Relaxed structures: Fm-3m Ir(100) on Pm-3m FeCo(110)

3 cells of Ir(100) on 2 of FeCo(110), with [011] along [001]; the film is strained by +4.3% and −1.6% in the plane and −1.0% along its normal. The learned potential PET-MAD placed the film on the substrate, for up to three pairs of terminations. DFT then relaxed up to 6 Å on each side of the interface, with the rest of the substrate held and the rest of the film rigid, and the same atoms of each slab alone.

The interface (Co12Fe12Ir21), relaxed in r2SCAN+rVV10:
45
Lattice="2.8279 0 0 0 7.9986 0 0 0 38.4" pbc="T T F"
Co 1.414 0 7.508
Fe 0 2 7.508
Co 1.414 3.999 7.508
Fe 0 5.999 7.508
Fe 0 0 9.507
Co 1.414 2 9.507
Fe 0 3.999 9.507
Co 1.414 5.999 9.507
Co 1.414 0 11.507
Fe 0 2 11.507
Co 1.414 3.999 11.507
Fe 0 5.999 11.507
Fe 0 0.006 13.505
Co 1.414 1.997 13.53
Fe 0 3.986 13.508
Co 1.414 5.995 13.48
Co 1.414 3.987 15.494
Fe 0 5.991 15.456
Co 1.414 7.998 15.482
Fe 0 1.996 15.601
Co 1.414 5.992 17.422
Fe 0 4.051 17.484
Fe 0 7.924 17.459
Co 1.414 1.981 17.69
Ir 2.828 5.903 19.58
Ir 2.828 0.604 19.741
Ir 2.828 3.212 19.734
Ir 1.414 4.59 21.52
Ir 1.413 7.224 21.514
Ir 1.413 1.908 21.583
Ir 2.828 5.906 23.444
Ir 2.828 0.565 23.453
Ir 2.828 3.247 23.452
Ir 1.413 1.905 25.356
Ir 1.413 4.572 25.356
Ir 1.413 7.238 25.356
Ir 0.001 0.571 27.267
Ir 0.001 3.238 27.267
Ir 0.001 5.904 27.267
Ir 1.416 1.903 29.174
Ir 1.416 4.569 29.174
Ir 1.416 7.235 29.174
Ir 0.004 0.568 30.97
Ir 0.004 3.234 30.97
Ir 0.004 5.9 30.97

The strained slab of Fm-3m Ir(100) alone (Ir21), relaxed in r2SCAN+rVV10:
21
Lattice="2.8279 0 0 0 7.9986 0 0 0 25.6" pbc="T T F"
Ir 2.826 0.524 7.176
Ir 2.826 3.19 7.176
Ir 2.826 5.856 7.176
Ir 1.412 1.857 8.978
Ir 1.412 4.523 8.978
Ir 1.412 7.189 8.978
Ir 2.826 0.524 10.885
Ir 2.826 3.19 10.885
Ir 2.826 5.856 10.885
Ir 1.411 1.857 12.799
Ir 1.411 4.524 12.799
Ir 1.411 7.19 12.799
Ir 2.827 0.524 14.71
Ir 2.827 3.19 14.71
Ir 2.827 5.856 14.71
Ir 1.414 1.855 16.617
Ir 1.414 4.521 16.617
Ir 1.414 7.187 16.617
Ir 0.002 0.52 18.413
Ir 0.002 3.186 18.413
Ir 0.002 5.852 18.413
